Relaxed structures: YSi on CdSe(0001)

The contact is strained to fit the semiconductor's face, in one or more orientations, and the learned potential PET-MAD chose the terminations. DFT then relaxed each cell, with the semiconductor's middle held.

A periodic cell with two interfaces (Cd28Se33Si17Y24), relaxed in r2SCAN:
102
Lattice="8.6923 0 0 -4.3461 7.5277 0 0.8706 1.3227 40.6334" pbc="T T T"
Se 0 2.509 1.332
Se 4.346 2.509 1.332
Se -2.173 6.273 1.332
Se 2.173 6.273 1.332
Cd 2.173 3.764 2.212
Cd 6.519 3.764 2.212
Cd 0 7.528 2.212
Cd 4.346 7.528 2.212
Se 2.173 3.764 4.877
Se 6.519 3.764 4.877
Se 0 7.528 4.877
Se 4.346 7.528 4.877
Cd 0 2.509 5.757
Cd 4.346 2.509 5.757
Cd -2.173 6.273 5.757
Cd 2.173 6.273 5.757
Se 0.052 2.383 8.462
Se 4.263 2.653 8.477
Se -2.12 6.147 8.462
Se 2.09 6.417 8.477
Cd 6.579 3.622 9.315
Cd 2.049 3.905 9.261
Cd 4.407 7.386 9.314
Cd -0.124 7.669 9.261
Se 3.461 0.709 11.95
Se 6.726 2.578 11.961
Se 1.287 4.472 11.951
Se 4.553 6.341 11.96
Y 1.85 7.284 12.549
Y 0.744 1.664 12.556
Y 4.024 3.52 12.551
Y -1.429 5.429 12.556
Y 3.48 0.716 14.875
Y 6.733 2.6 14.874
Y 1.306 4.479 14.875
Y 4.56 6.364 14.873
Si 0.756 1.657 15.465
Si 4.017 3.54 15.466
Si -1.417 5.421 15.465
Si 1.844 7.303 15.464
Si 7.817 0.718 17.103
Si 2.387 2.598 17.11
Si 5.643 4.484 17.104
Si 0.216 6.363 17.106
Y 5.105 1.661 17.802
Y -0.338 3.539 17.796
Y 2.935 5.425 17.805
Y -2.51 7.303 17.801
Y 7.815 0.722 20.104
Y 2.388 2.602 20.117
Y 5.639 4.48 20.118
Y 0.21 6.362 20.102
Si 5.1 1.653 20.795
Si -0.33 3.546 20.783
Si 2.923 5.423 20.8
Si -2.511 7.307 20.782
Si 6.74 2.588 22.424
Si 1.298 4.483 22.442
Si 4.547 6.372 22.432
Si -0.878 8.236 22.438
Y 0.757 1.658 23.009
Y 4.024 3.521 23.042
Y -1.421 5.425 23
Y 1.834 7.308 22.993
Y 6.706 2.595 25.429
Y 4.505 6.411 25.44
Y -0.908 8.28 25.428
Y 1.271 4.491 25.552
Si 3.969 3.59 25.811
Se -1.474 5.469 25.843
Se 0.7 1.639 25.886
Se 1.782 7.336 25.862
Se 5.157 3.146 27.83
Se 1.227 4.202 28.35
Cd 3.474 5.525 28.681
Cd 5.406 7.526 28.736
Cd 3.976 1.067 28.942
Cd -0.684 5.842 28.87
Se 0.903 1.317 31.179
Se 5.191 1.252 31.348
Se -1.345 5.066 31.368
Se 3.115 5.122 31.399
Cd 0.901 3.856 32.131
Cd 5.192 3.759 32.215
Cd 3.125 7.623 32.215
Cd -1.368 7.571 32.264
Se 0.871 3.832 34.877
Se 5.217 3.832 34.877
Se -1.303 7.596 34.877
Se 3.044 7.596 34.877
Cd 0.871 1.323 35.757
Cd 5.217 1.323 35.757
Cd -1.303 5.087 35.757
Cd 3.044 5.087 35.757
Se 0.871 1.323 38.421
Se 5.217 1.323 38.421
Se -1.302 5.087 38.421
Se 3.044 5.087 38.421
Cd 0.871 3.832 39.301
Cd 5.217 3.832 39.301
Cd -1.303 7.596 39.301
Cd 3.044 7.596 39.301
